Relaxed structures from a DFT study of N2 on S's site in free-standing monolayer 2H-WS2

They can include metastable forms and reference structures, such as a clean host or a free molecule. Learned potentials proposed many of the starting structures, and made any amorphous part.

A slab (N2S71W36, charge +2), relaxed in HSE06:
109
Lattice="18.9535 0 0 -9.4768 16.4142 0 0 0 19" pbc="T T F"
S 6.318 1.825 7.84
S 9.47 1.821 7.823
S 12.618 1.815 7.822
S 15.77 1.801 7.828
S -1.572 4.592 7.828
S 7.884 4.567 7.837
S 11.041 4.565 7.816
S 14.204 4.567 7.812
S -3.16 7.315 7.822
S 9.462 7.304 7.834
S 12.623 7.307 7.816
S -4.739 10.039 7.823
S -1.568 10.031 7.837
S 11.043 10.039 7.837
S -6.318 12.766 7.841
S -3.153 12.766 7.832
S 0.013 12.76 7.841
S -4.738 15.502 7.842
S -1.575 15.498 7.831
S 1.585 15.493 7.837
S 0.034 1.804 7.88
S 3.151 1.834 7.888
S 1.584 4.523 7.916
S 4.724 4.566 7.871
S 0.016 7.297 7.861
S 3.161 7.278 7.882
S 6.309 7.298 7.859
S 1.594 10.023 7.861
S 4.744 10.028 7.871
S 7.89 10.037 7.859
S 3.173 12.759 7.861
S 6.334 12.774 7.882
S 9.465 12.776 7.871
S -7.909 15.505 7.888
S 4.745 15.488 7.861
S 7.931 15.517 7.916
W 9.48 0 9.389
W 12.632 0.001 9.398
W 4.765 2.736 9.423
W 7.903 2.738 9.391
W 11.046 2.74 9.378
W 14.188 2.741 9.377
W 17.302 2.778 9.388
W -0.002 5.479 9.425
W 6.318 5.473 9.416
W 9.472 5.476 9.388
W 12.625 5.478 9.371
W 15.777 5.492 9.377
W -1.582 8.21 9.399
W 1.584 8.205 9.43
W 4.741 8.204 9.431
W 7.896 8.208 9.412
W 11.05 8.21 9.388
W 14.207 8.214 9.378
W -6.316 10.937 9.392
W -3.157 10.941 9.389
W 0.005 10.94 9.406
W 3.164 10.94 9.426
W 6.322 10.943 9.431
W 9.476 10.942 9.416
W -7.884 13.655 9.423
W -4.729 13.673 9.397
W -1.572 13.675 9.393
W 1.584 13.676 9.406
W 4.743 13.676 9.429
W -6.296 16.402 9.428
W -3.149 16.41 9.397
W 6.31 16.412 9.425
W 0.053 0.003 9.49
W 1.604 2.688 9.49
W 3.156 5.46 9.455
W 7.906 13.687 9.455
N -0.364 2.034 10.613
S 9.482 1.825 10.946
S 12.615 1.835 10.943
S 11.054 4.564 10.938
S 14.194 4.572 10.933
S -3.179 7.308 10.944
S 12.631 7.295 10.938
S -4.737 10.026 10.946
S 3.254 1.805 10.996
S 6.352 1.814 10.963
S 15.728 1.839 10.955
S 1.563 4.548 11.016
S -1.625 4.61 10.955
S 4.761 4.555 10.993
S 7.91 4.557 10.958
S -0.012 7.307 10.978
S 3.161 7.298 10.997
S 6.328 7.293 10.981
S 9.483 7.292 10.956
S -1.585 10.033 10.957
S 1.576 10.035 10.981
S 4.741 10.03 10.99
S 7.905 10.024 10.981
S 11.065 10.022 10.958
S -6.292 12.742 10.963
S -3.149 12.759 10.952
S 0 12.767 10.961
S 3.154 12.768 10.98
S 6.317 12.764 10.997
S 9.492 12.75 10.993
S -7.833 15.43 10.996
S -4.708 15.485 10.97
S -1.568 15.498 10.952
S 1.576 15.506 10.957
S 4.722 15.507 10.977
S 7.899 15.523 11.016
N 0.522 1.521 11.188

A slab (N2S71W36, charge +1, net moment 1 μB), relaxed in HSE06:
109
Lattice="18.9535 0 0 -9.4768 16.4142 0 0 0 19" pbc="T T F"
S -0.008 1.828 7.63
S 3.17 1.829 7.637
S -7.897 15.49 7.637
S 6.324 1.825 7.659
S 9.481 1.824 7.665
S 12.641 1.822 7.673
S 15.815 1.837 7.702
S -1.581 4.534 7.702
S 1.585 4.558 7.655
S 4.743 4.561 7.665
S 7.902 4.56 7.667
S 11.062 4.559 7.671
S 14.224 4.554 7.679
S -3.155 7.292 7.673
S 0.006 7.29 7.669
S 3.166 7.289 7.67
S 6.323 7.294 7.67
S 9.48 7.293 7.67
S 12.639 7.29 7.671
S -4.736 10.027 7.665
S -1.574 10.027 7.665
S 1.587 10.026 7.666
S 4.746 10.027 7.67
S 7.901 10.027 7.67
S 11.058 10.027 7.667
S -6.316 12.761 7.659
S -3.155 12.762 7.659
S 0.006 12.763 7.662
S 3.167 12.762 7.666
S 6.327 12.764 7.67
S 9.477 12.762 7.665
S -4.732 15.499 7.651
S -1.574 15.501 7.659
S 1.586 15.5 7.665
S 4.745 15.5 7.67
S 7.901 15.498 7.656
W 0.013 0 9.185
W 3.155 0.002 9.199
W 6.319 -0.001 9.214
W 1.586 2.725 9.185
W 4.74 2.733 9.216
W 7.899 2.734 9.223
W 11.057 2.735 9.228
W 14.212 2.731 9.24
W -3.156 5.476 9.24
W 0.011 5.465 9.231
W 3.159 5.461 9.227
W 6.321 5.469 9.227
W 9.48 5.47 9.228
W 12.64 5.469 9.233
W -4.737 8.207 9.228
W -1.574 8.206 9.227
W 1.587 8.203 9.226
W 4.744 8.202 9.229
W 7.902 8.205 9.229
W 11.059 8.205 9.228
W -6.316 10.942 9.223
W -3.156 10.941 9.221
W 0.006 10.94 9.222
W 3.165 10.939 9.226
W 6.325 10.941 9.229
W 9.481 10.941 9.227
W -7.894 13.678 9.216
W -4.737 13.678 9.214
W -1.576 13.677 9.218
W 1.585 13.675 9.222
W 4.746 13.674 9.226
W 7.907 13.684 9.228
W 0.003 16.412 9.221
W 3.163 16.41 9.227
W 6.328 16.408 9.232
W -1.55 2.719 9.277
N 0.106 1.762 10.398
S 3.147 1.817 10.762
S 6.317 1.819 10.777
S 9.475 1.82 10.783
S 12.627 1.815 10.79
S 15.765 1.797 10.794
S 1.578 4.527 10.78
S -1.571 4.599 10.793
S 4.742 4.551 10.782
S 7.899 4.555 10.785
S 11.057 4.557 10.789
S 14.216 4.559 10.8
S -3.156 7.307 10.789
S 0.01 7.296 10.786
S 3.163 7.286 10.786
S 6.322 7.291 10.788
S 9.481 7.293 10.788
S 12.638 7.296 10.788
S -4.736 10.034 10.782
S -1.575 10.033 10.782
S 1.584 10.029 10.783
S 4.743 10.028 10.787
S 7.903 10.029 10.788
S 11.061 10.031 10.785
S -6.314 12.77 10.777
S -3.158 12.768 10.776
S 0.002 12.765 10.779
S 3.163 12.763 10.783
S 6.327 12.767 10.786
S 9.486 12.768 10.783
S -7.898 15.516 10.762
S -4.745 15.506 10.766
S -1.581 15.5 10.776
S 1.58 15.497 10.782
S 4.743 15.493 10.786
S 7.925 15.52 10.781
N -0.515 2.121 11.37

A slab (N2S71W36, charge +1, net moment 1 μB), relaxed in HSE06:
109
Lattice="18.9535 0 0 -9.4768 16.4142 0 0 0 19" pbc="T T F"
S -0.014 1.829 7.629
S 3.165 1.83 7.635
S -7.902 15.49 7.634
S -4.737 15.499 7.648
S 6.32 1.826 7.657
S 9.477 1.824 7.665
S 12.636 1.823 7.675
S 15.81 1.839 7.703
S -1.587 4.535 7.703
S 1.58 4.559 7.655
S 4.738 4.562 7.663
S 7.898 4.56 7.666
S 11.058 4.559 7.672
S 14.22 4.554 7.681
S -3.16 7.291 7.674
S 0 7.29 7.67
S 3.161 7.289 7.669
S 6.318 7.294 7.668
S 9.476 7.293 7.669
S 12.634 7.29 7.672
S -4.741 10.026 7.665
S -1.579 10.026 7.665
S 1.582 10.026 7.666
S 4.741 10.027 7.669
S 7.897 10.027 7.668
S 11.054 10.026 7.666
S -6.321 12.76 7.656
S -3.159 12.762 7.658
S 0.002 12.763 7.662
S 3.162 12.763 7.666
S 6.322 12.764 7.669
S 9.473 12.762 7.663
S -1.578 15.501 7.658
S 1.581 15.5 7.665
S 4.74 15.501 7.67
S 7.895 15.499 7.655
W 0.008 -0.001 9.183
W 3.15 0.002 9.196
W 6.315 0 9.212
W 1.582 2.725 9.183
W 4.736 2.733 9.214
W 7.895 2.735 9.222
W 11.053 2.735 9.229
W 14.207 2.731 9.242
W -3.161 5.476 9.242
W 0.006 5.465 9.232
W 3.154 5.461 9.226
W 6.317 5.469 9.225
W 9.476 5.47 9.228
W 12.636 5.469 9.235
W -1.578 8.206 9.228
W 1.582 8.203 9.226
W 4.739 8.202 9.228
W 7.897 8.205 9.228
W 11.055 8.205 9.228
W 14.212 8.207 9.228
W -3.16 10.941 9.221
W 0.001 10.94 9.222
W 3.161 10.939 9.225
W 6.32 10.941 9.228
W 9.476 10.941 9.225
W 12.633 10.942 9.221
W -7.899 13.678 9.214
W -4.742 13.677 9.212
W -1.581 13.677 9.217
W 1.58 13.675 9.222
W 4.741 13.674 9.226
W 7.902 13.684 9.226
W -0.002 16.412 9.221
W 3.158 16.41 9.228
W 6.324 16.408 9.232
W -1.556 2.719 9.277
N 0.103 1.761 10.397
S 3.143 1.818 10.76
S 6.312 1.819 10.775
S 9.47 1.82 10.782
S 12.622 1.816 10.791
S 15.761 1.797 10.795
S 1.574 4.527 10.78
S -1.576 4.599 10.794
S 4.738 4.551 10.781
S 7.894 4.555 10.784
S 11.052 4.557 10.789
S 14.211 4.559 10.802
S -3.161 7.308 10.791
S 0.005 7.296 10.786
S 3.159 7.287 10.785
S 6.318 7.291 10.786
S 9.475 7.293 10.787
S 12.633 7.297 10.789
S -4.74 10.035 10.782
S -1.58 10.033 10.782
S 1.58 10.029 10.783
S 4.739 10.028 10.785
S 7.899 10.029 10.786
S 11.056 10.032 10.784
S -6.319 12.771 10.775
S -3.163 12.769 10.774
S -0.003 12.765 10.778
S 3.159 12.763 10.783
S 6.323 12.767 10.785
S 9.482 12.768 10.78
S -7.902 15.515 10.76
S -4.75 15.506 10.763
S -1.586 15.501 10.774
S 1.575 15.497 10.782
S 4.738 15.493 10.786
S 7.92 15.519 10.78
N -0.517 2.119 11.371

A slab (N2S71W36), relaxed in HSE06:
109
Lattice="18.9535 0 0 -9.4768 16.4142 0 0 0 19" pbc="T T F"
S 0.003 1.813 5.869
S 3.152 1.834 5.968
S 6.318 1.82 6.026
S 9.48 1.818 6.039
S 12.642 1.82 6.026
S 15.807 1.834 5.969
S -1.59 4.529 5.969
S 1.597 4.529 5.969
S 4.747 4.551 6.025
S 7.902 4.551 6.045
S 11.058 4.551 6.045
S 14.213 4.551 6.025
S -3.161 7.278 6.026
S 0.003 7.285 6.006
S 3.167 7.278 6.026
S 6.324 7.284 6.045
S 12.636 7.284 6.045
S -4.74 10.017 6.039
S -1.579 10.019 6.028
S 1.586 10.019 6.028
S 4.747 10.017 6.039
S 7.902 10.017 6.045
S 11.058 10.017 6.045
S 9.48 12.75 6.025
S -6.323 12.754 6.026
S -3.158 12.754 6.028
S 0.003 12.755 6.029
S 3.165 12.754 6.028
S 6.329 12.754 6.026
S -7.918 15.489 5.968
S -4.734 15.491 6.006
S -1.576 15.494 6.028
S 1.582 15.494 6.028
S 4.741 15.491 6.006
S 7.924 15.489 5.969
S 9.48 7.284 6.051
W 3.131 0.007 7.529
W 15.829 0.007 7.529
W 0.003 0.069 7.477
W -1.506 2.684 7.477
W 1.513 2.684 7.477
W 0.003 5.425 7.529
W 4.718 2.725 7.57
W 7.893 2.724 7.596
W 11.067 2.724 7.596
W 14.242 2.725 7.57
W 3.151 5.439 7.57
W 15.809 5.439 7.57
W 6.315 5.457 7.598
W 9.48 5.459 7.607
W 12.645 5.457 7.598
W -1.575 8.184 7.576
W 1.581 8.184 7.577
W 4.737 8.19 7.596
W 7.899 8.197 7.607
W 11.061 8.197 7.607
W 14.223 8.19 7.596
W -3.157 10.931 7.589
W 0.003 10.928 7.585
W 3.163 10.931 7.589
W 6.324 10.939 7.596
W 9.48 10.938 7.598
W 12.636 10.939 7.596
W -4.745 13.675 7.576
W -1.579 13.669 7.585
W 1.586 13.669 7.585
W 4.751 13.675 7.577
W 7.913 13.688 7.57
W 11.047 13.688 7.57
W -3.167 16.408 7.576
W 0.003 16.405 7.589
W 3.173 16.408 7.577
S 3.062 1.811 9.083
S 6.291 1.811 9.139
S 12.669 1.811 9.139
S 15.898 1.811 9.083
S -1.525 4.463 9.083
S 1.531 4.462 9.083
S 4.718 4.535 9.141
S 14.241 4.535 9.141
S 0.003 7.241 9.115
S -3.139 7.259 9.139
S 3.145 7.259 9.139
S -1.574 10.008 9.14
S 1.58 10.008 9.14
S -6.328 12.783 9.139
S -3.165 12.763 9.14
S 0.003 12.755 9.141
S 3.171 12.763 9.14
S 6.334 12.782 9.139
S 9.48 12.782 9.141
S -4.773 15.513 9.115
S -1.588 15.495 9.14
S 1.594 15.495 9.14
S 4.779 15.513 9.115
S -7.943 15.579 9.083
S 7.949 15.579 9.083
S 9.48 1.81 9.151
S 7.893 4.543 9.159
S 11.067 4.543 9.159
S 6.312 7.28 9.159
S 9.48 7.284 9.166
S 12.647 7.28 9.159
S -4.733 10.021 9.151
S 4.739 10.021 9.151
S 7.9 10.029 9.159
S 11.06 10.029 9.159
N 0.009 1.817 12.231
N -0.326 2.331 13.131

A slab (N2S71W36), relaxed in HSE06:
109
Lattice="18.9535 0 0 -9.4768 16.4142 0 0 0 19" pbc="T T F"
S -0.02 1.836 7.581
S 3.176 1.82 7.598
S 6.324 1.824 7.636
S 1.579 4.575 7.608
S 4.739 4.564 7.637
S 7.899 4.561 7.649
S -0.002 7.296 7.646
S 3.16 7.295 7.647
S 6.318 7.297 7.65
S 11.056 10.028 7.649
S -6.315 12.761 7.636
S -3.155 12.763 7.645
S 6.319 12.766 7.647
S 9.473 12.764 7.638
S -7.886 15.489 7.598
S -4.732 15.498 7.629
S -1.575 15.501 7.644
S 4.737 15.503 7.646
S 7.884 15.494 7.608
S 9.479 1.824 7.65
S 12.636 1.824 7.653
S 15.807 1.841 7.658
S -1.588 4.54 7.658
S 11.059 4.56 7.654
S 14.221 4.556 7.657
S -3.159 7.295 7.653
S 9.477 7.295 7.653
S 12.636 7.293 7.654
S -4.738 10.028 7.65
S -1.578 10.03 7.65
S 1.581 10.03 7.65
S 4.74 10.03 7.653
S 7.896 10.03 7.65
S 0.003 12.765 7.65
S 3.16 12.765 7.65
S 1.581 15.501 7.65
W 18.944 0.005 9.124
W 1.57 2.741 9.124
W 3.15 0.005 9.166
W 6.316 0.001 9.194
W 9.477 -0.001 9.207
W 12.636 0 9.208
W 15.807 0.001 9.196
W -1.554 2.721 9.225
W 4.734 2.732 9.182
W 7.894 2.735 9.204
W 11.057 2.735 9.211
W 14.215 2.728 9.212
W -3.152 5.475 9.212
W 0.006 5.46 9.196
W 3.149 5.46 9.195
W 6.315 5.47 9.203
W 9.477 5.471 9.21
W 12.638 5.47 9.213
W -4.738 8.207 9.211
W -1.579 8.206 9.208
W 1.581 8.203 9.205
W 4.737 8.204 9.209
W 7.897 8.208 9.21
W 11.057 8.207 9.21
W -6.319 10.946 9.204
W -3.158 10.943 9.207
W 0.001 10.941 9.208
W 3.16 10.942 9.209
W 6.32 10.945 9.209
W 9.476 10.945 9.204
W -7.897 13.684 9.182
W -4.74 13.68 9.195
W -1.58 13.678 9.205
W 1.581 13.678 9.208
W 4.742 13.679 9.205
W 7.902 13.693 9.196
N 0.086 1.775 10.381
S 3.122 1.831 10.719
S 1.562 4.51 10.743
S -7.922 15.531 10.719
S -4.756 15.513 10.741
S 7.931 15.542 10.743
S 6.304 1.823 10.753
S 9.472 1.823 10.765
S 12.634 1.819 10.77
S 15.79 1.808 10.761
S 4.73 4.548 10.751
S -1.568 4.571 10.761
S 7.892 4.557 10.764
S 11.056 4.559 10.77
S 14.221 4.556 10.771
S -3.156 7.299 10.77
S 0.005 7.284 10.759
S 3.155 7.28 10.761
S 6.315 7.291 10.766
S 9.476 7.296 10.768
S 12.636 7.296 10.77
S -4.74 10.035 10.765
S -1.579 10.031 10.766
S 1.581 10.027 10.766
S 4.74 10.03 10.767
S 7.9 10.035 10.766
S 11.056 10.037 10.764
S -6.324 12.779 10.753
S -3.164 12.772 10.761
S -0.001 12.767 10.765
S 3.163 12.768 10.766
S 6.328 12.778 10.761
S 9.483 12.78 10.751
S -1.586 15.504 10.76
S 1.58 15.501 10.766
S 4.75 15.504 10.76
N -0.448 2.083 11.419

A slab (N2S71W36, charge +1, net moment 1 μB), relaxed in HSE06:
109
Lattice="18.9535 0 0 -9.4768 16.4142 0 0 0 19" pbc="T T F"
S 3.188 1.815 7.944
S 6.336 1.816 7.905
S 9.479 1.816 7.896
S 12.623 1.816 7.904
S 15.77 1.815 7.942
S 4.743 4.571 7.922
S 7.902 4.568 7.9
S 11.056 4.568 7.9
S 14.215 4.571 7.92
S -3.156 7.297 7.935
S 3.161 7.296 7.937
S 6.321 7.308 7.917
S 9.479 7.311 7.91
S 12.637 7.308 7.916
S -4.738 10.036 7.93
S -1.575 10.016 7.936
S 1.581 10.016 7.936
S 4.744 10.035 7.931
S 7.902 10.046 7.928
S 11.056 10.046 7.928
S -6.326 12.778 7.944
S -3.16 12.759 7.929
S 0.003 12.753 7.925
S 3.166 12.759 7.93
S 6.332 12.778 7.945
S -4.74 15.494 7.938
S -1.577 15.49 7.913
S 1.583 15.49 7.913
S 4.745 15.494 7.938
S -1.588 4.548 7.956
S 1.593 4.546 7.958
S 0.003 7.261 7.961
S 9.479 12.786 7.955
S -7.919 15.528 7.989
S 7.925 15.528 7.989
S 0.003 1.855 8.072
W 4.784 2.739 9.478
W 7.912 2.739 9.457
W 11.046 2.739 9.457
W 14.174 2.74 9.477
W 1.683 2.753 9.541
W 17.275 2.756 9.54
W 0.002 5.439 9.53
W 3.175 5.479 9.502
W 6.332 5.479 9.47
W 9.479 5.479 9.46
W 12.626 5.48 9.469
W 15.783 5.48 9.5
W -4.742 8.211 9.485
W -1.58 8.198 9.502
W 1.585 8.198 9.502
W 4.747 8.21 9.487
W 7.902 8.214 9.477
W 11.056 8.214 9.476
W -6.317 10.946 9.492
W -3.156 10.938 9.49
W 0.003 10.934 9.491
W 3.161 10.938 9.491
W 6.322 10.946 9.493
W 9.479 10.948 9.496
W -7.894 13.68 9.524
W -4.732 13.673 9.496
W -1.575 13.672 9.481
W 1.58 13.672 9.481
W 4.737 13.674 9.497
W 7.899 13.681 9.525
W -6.295 16.411 9.517
W -3.145 16.411 9.477
W 0.003 16.411 9.465
W 3.15 16.412 9.477
W 6.301 16.411 9.517
W -9.473 16.407 9.587
N -0.593 1.742 10.993
N 0.6 1.73 11
S 6.362 1.826 11.03
S 9.48 1.825 11.019
S 12.597 1.826 11.029
S 4.775 4.567 11.041
S 7.912 4.561 11.021
S 11.047 4.561 11.02
S 14.184 4.568 11.039
S 6.332 7.296 11.037
S 9.479 7.294 11.03
S 12.627 7.296 11.036
S -4.738 10.03 11.048
S 4.743 10.03 11.049
S 7.9 10.027 11.048
S 11.059 10.027 11.047
S -3.147 12.761 11.048
S 0.003 12.764 11.042
S 3.152 12.761 11.048
S -1.567 15.501 11.033
S 1.572 15.501 11.033
S 3.287 1.822 11.07
S 15.672 1.823 11.069
S -1.612 4.573 11.083
S 1.615 4.57 11.084
S -3.172 7.304 11.056
S 0.002 7.288 11.065
S 3.176 7.303 11.057
S -1.577 10.028 11.053
S 1.582 10.028 11.053
S -6.303 12.757 11.062
S 6.309 12.758 11.063
S 9.48 12.754 11.074
S -7.865 15.482 11.103
S -4.706 15.494 11.056
S 4.712 15.495 11.056
S 7.873 15.484 11.104

A slab (N2S71W36, charge -1, net moment 3 μB), relaxed in HSE06:
109
Lattice="18.9535 0 0 -9.4768 16.4142 0 0 0 19" pbc="T T F"
S 0.001 1.824 7.481
S 3.164 1.829 7.538
S 15.789 1.827 7.539
S -1.586 4.563 7.539
S 1.586 4.561 7.538
S -7.898 15.495 7.54
S 7.897 15.496 7.539
S 6.318 1.825 7.571
S 9.477 1.825 7.577
S 12.635 1.826 7.571
S 4.741 4.561 7.569
S 7.897 4.561 7.579
S 11.055 4.559 7.579
S 14.214 4.561 7.568
S -3.161 7.294 7.57
S 0.001 7.299 7.561
S 3.161 7.295 7.571
S 6.319 7.294 7.579
S 9.477 7.295 7.582
S 12.634 7.296 7.579
S -4.739 10.03 7.577
S -1.581 10.032 7.573
S 1.581 10.031 7.573
S 4.741 10.03 7.577
S 7.897 10.03 7.579
S 11.056 10.029 7.579
S -6.32 12.765 7.57
S -3.158 12.764 7.573
S 0.001 12.767 7.574
S 3.159 12.766 7.573
S 6.32 12.764 7.571
S 9.478 12.764 7.568
S -4.734 15.5 7.561
S -1.579 15.503 7.573
S 1.578 15.502 7.573
S 4.736 15.501 7.561
W 0 0.027 9.066
W 3.15 0.008 9.1
W 6.314 0.001 9.123
W 9.477 0 9.13
W 12.64 0.001 9.123
W 15.806 0.006 9.1
W -1.556 2.722 9.065
W 1.557 2.723 9.065
W 4.726 2.733 9.117
W 7.894 2.735 9.131
W 11.059 2.735 9.131
W 14.227 2.734 9.117
W -3.152 5.463 9.116
W 0.002 5.459 9.1
W 3.15 5.462 9.117
W 6.315 5.47 9.131
W 9.476 5.471 9.136
W 12.639 5.47 9.131
W -4.736 8.204 9.131
W -1.579 8.203 9.123
W 1.578 8.203 9.123
W 4.737 8.204 9.132
W 7.897 8.207 9.136
W 11.057 8.207 9.136
W -6.319 10.946 9.131
W -3.159 10.943 9.13
W 0 10.941 9.129
W 3.16 10.942 9.13
W 6.319 10.945 9.132
W 9.477 10.946 9.131
W -7.9 13.689 9.117
W -4.741 13.681 9.123
W -1.58 13.679 9.128
W 1.581 13.679 9.129
W 4.742 13.681 9.123
W 7.903 13.69 9.117
N 0.003 1.826 10.261
S 3.115 1.826 10.654
S 6.303 1.823 10.679
S 9.478 1.823 10.686
S 12.649 1.824 10.679
S 15.838 1.825 10.653
S -1.56 4.522 10.652
S 1.558 4.52 10.654
S 4.726 4.552 10.677
S 7.892 4.557 10.688
S 11.06 4.556 10.688
S 14.229 4.553 10.677
S -3.152 7.282 10.679
S 0.001 7.276 10.669
S 3.151 7.283 10.679
S 6.314 7.291 10.689
S 9.478 7.295 10.691
S 12.639 7.293 10.688
S -4.737 10.031 10.686
S -1.579 10.026 10.682
S 1.579 10.024 10.682
S 4.739 10.031 10.686
S 7.897 10.036 10.688
S 11.056 10.035 10.688
S -6.325 12.779 10.679
S -3.163 12.769 10.682
S 0.001 12.767 10.683
S 3.163 12.77 10.682
S 6.325 12.778 10.679
S 9.479 12.781 10.677
S -7.92 15.539 10.652
S -4.754 15.512 10.669
S -1.585 15.505 10.682
S 1.584 15.503 10.682
S 4.756 15.512 10.669
S 7.92 15.539 10.653
N -0.001 1.825 11.519

A slab (N2S71W36, charge +2), relaxed in rev-vdW-DF2:
109
Lattice="19.0394 0 0 -9.5197 16.4886 0 0 0 19" pbc="T T F"
S 6.347 1.833 7.849
S 9.512 1.83 7.832
S 12.672 1.824 7.831
S 15.839 1.811 7.834
S -1.583 4.615 7.834
S 7.919 4.588 7.845
S 11.088 4.587 7.824
S 14.263 4.59 7.819
S 9.503 7.338 7.841
S 12.678 7.341 7.824
S -3.177 7.35 7.83
S -4.762 10.085 7.831
S -1.575 10.077 7.847
S 11.092 10.085 7.844
S -6.347 12.824 7.849
S -3.167 12.823 7.841
S -1.582 15.568 7.842
S 1.592 15.563 7.847
S 0.033 1.813 7.884
S 3.167 1.839 7.899
S 1.59 4.542 7.925
S 4.746 4.587 7.879
S 0.015 7.33 7.87
S 3.175 7.31 7.89
S 6.337 7.332 7.867
S 1.601 10.067 7.871
S 4.765 10.073 7.879
S 7.925 10.082 7.867
S 0.013 12.817 7.852
S 3.188 12.817 7.871
S 6.363 12.832 7.89
S 9.507 12.833 7.878
S -7.942 15.575 7.899
S -4.757 15.571 7.851
S 4.766 15.559 7.87
S 7.967 15.589 7.925
W 9.523 0.001 9.416
W 12.689 0.003 9.425
W 15.86 0 9.45
W 4.789 2.751 9.449
W 7.939 2.751 9.417
W 11.094 2.754 9.404
W 14.249 2.757 9.402
W 17.368 2.797 9.412
W -0.004 5.501 9.45
W 6.347 5.498 9.442
W 9.513 5.502 9.413
W 12.678 5.505 9.396
W 15.843 5.519 9.401
W -1.591 8.246 9.425
W 7.931 8.246 9.437
W 11.098 8.247 9.413
W 14.268 8.252 9.403
W -3.172 10.989 9.415
W 0.005 10.989 9.433
W 9.518 10.991 9.441
W 12.693 10.986 9.417
W -4.751 13.734 9.424
W -1.58 13.737 9.42
W 1.592 13.738 9.433
W 11.118 13.713 9.449
W -3.163 16.484 9.424
W 0.057 0.005 9.518
W 1.612 2.697 9.519
W 3.17 5.483 9.481
W 1.591 8.24 9.456
W 4.762 8.241 9.457
W 3.179 10.989 9.452
W 6.351 10.992 9.456
W 4.765 13.739 9.456
W 7.943 13.75 9.48
W -6.32 16.474 9.455
N -0.372 2.048 10.625
S 3.275 1.813 11.041
S 6.382 1.823 11.007
S 9.524 1.835 10.99
S 12.67 1.845 10.987
S 15.794 1.85 10.999
S -1.638 4.635 10.998
S 4.783 4.577 11.037
S 7.945 4.579 11.001
S 11.102 4.586 10.981
S 14.253 4.596 10.976
S -3.196 7.342 10.986
S -0.013 7.337 11.02
S 3.175 7.329 11.04
S 6.356 7.326 11.024
S 9.525 7.326 10.999
S 12.686 7.329 10.981
S -4.76 10.071 10.99
S -1.593 10.077 11.001
S 1.583 10.079 11.024
S 4.763 10.075 11.033
S 7.94 10.069 11.023
S 11.113 10.067 11.001
S -6.321 12.798 11.007
S -3.164 12.816 10.996
S 0 12.824 11.006
S 3.169 12.826 11.024
S 6.347 12.822 11.04
S 9.534 12.806 11.036
S -7.866 15.494 11.04
S -4.728 15.554 11.016
S -1.575 15.569 10.996
S 1.583 15.578 11.001
S 4.746 15.58 11.02
S 1.568 4.563 11.059
S 7.94 15.597 11.059
N 0.549 1.515 11.181

A slab (N2S71W36, charge +1, net moment 1 μB), relaxed in rev-vdW-DF2:
109
Lattice="19.0394 0 0 -9.5197 16.4886 0 0 0 19" pbc="T T F"
S -0.011 1.838 7.612
S 3.184 1.839 7.624
S 1.588 4.584 7.645
S -7.934 15.56 7.625
S -4.756 15.57 7.643
S 7.931 15.569 7.645
S 6.351 1.836 7.652
S 9.522 1.835 7.661
S 12.695 1.834 7.671
S 15.883 1.849 7.699
S -1.593 4.557 7.699
S 4.762 4.585 7.658
S 7.935 4.583 7.662
S 11.109 4.583 7.668
S 14.284 4.578 7.676
S -3.174 7.326 7.671
S 0.001 7.326 7.665
S 3.177 7.325 7.665
S 6.348 7.329 7.664
S 9.52 7.328 7.666
S 12.692 7.325 7.668
S -4.761 10.073 7.662
S -1.585 10.073 7.662
S 1.591 10.074 7.662
S 4.764 10.074 7.665
S 7.933 10.074 7.664
S 11.105 10.073 7.662
S -6.348 12.819 7.652
S -3.172 12.821 7.655
S 0.004 12.822 7.659
S 3.178 12.822 7.662
S 6.352 12.823 7.665
S 9.516 12.82 7.658
S -1.583 15.573 7.654
S 1.59 15.573 7.662
S 4.763 15.573 7.665
W 0.009 0.001 9.187
W 3.164 0.005 9.204
W 6.344 0.002 9.225
W 9.52 0 9.235
W 1.591 2.74 9.187
W 4.758 2.748 9.225
W 7.932 2.749 9.235
W 11.104 2.75 9.242
W 0.008 5.49 9.243
W 3.169 5.487 9.237
W 6.347 5.496 9.238
W 9.519 5.497 9.242
W 12.693 5.496 9.248
W -1.584 8.244 9.242
W 1.591 8.241 9.239
W 4.762 8.241 9.241
W 7.934 8.244 9.242
W 11.105 8.244 9.242
W 14.277 8.246 9.243
W -6.348 10.993 9.235
W -3.174 10.992 9.235
W 0.002 10.991 9.236
W 3.177 10.99 9.239
W 6.35 10.992 9.241
W 9.52 10.992 9.238
W -7.934 13.742 9.225
W -4.763 13.741 9.225
W -1.587 13.741 9.231
W 1.589 13.739 9.236
W 4.765 13.738 9.239
W 7.939 13.748 9.238
W 3.175 16.486 9.241
W 6.356 16.484 9.243
W -1.557 2.731 9.289
W 14.273 2.748 9.254
W -3.177 5.502 9.254
N 0.097 1.776 10.404
S 3.154 1.829 10.785
S 6.34 1.829 10.804
S 9.514 1.83 10.813
S 12.681 1.826 10.821
S 15.835 1.806 10.823
S 1.581 4.545 10.807
S -1.58 4.62 10.823
S 4.76 4.573 10.81
S 7.931 4.578 10.815
S 11.102 4.58 10.821
S 14.276 4.582 10.833
S -3.174 7.342 10.821
S 0.007 7.329 10.816
S 3.174 7.32 10.815
S 6.347 7.326 10.817
S 9.519 7.329 10.819
S 12.691 7.332 10.821
S -4.761 10.082 10.814
S -1.586 10.08 10.813
S 1.589 10.075 10.814
S 4.762 10.075 10.817
S 7.936 10.077 10.818
S 11.107 10.079 10.815
S -6.347 12.832 10.805
S -3.177 12.829 10.805
S -0.001 12.825 10.81
S 3.175 12.823 10.814
S 6.355 12.828 10.815
S 9.526 12.829 10.81
S -7.94 15.591 10.786
S -4.773 15.58 10.792
S -1.593 15.573 10.805
S 1.584 15.57 10.813
S 4.763 15.566 10.816
S 7.961 15.595 10.807
N -0.536 2.142 11.388
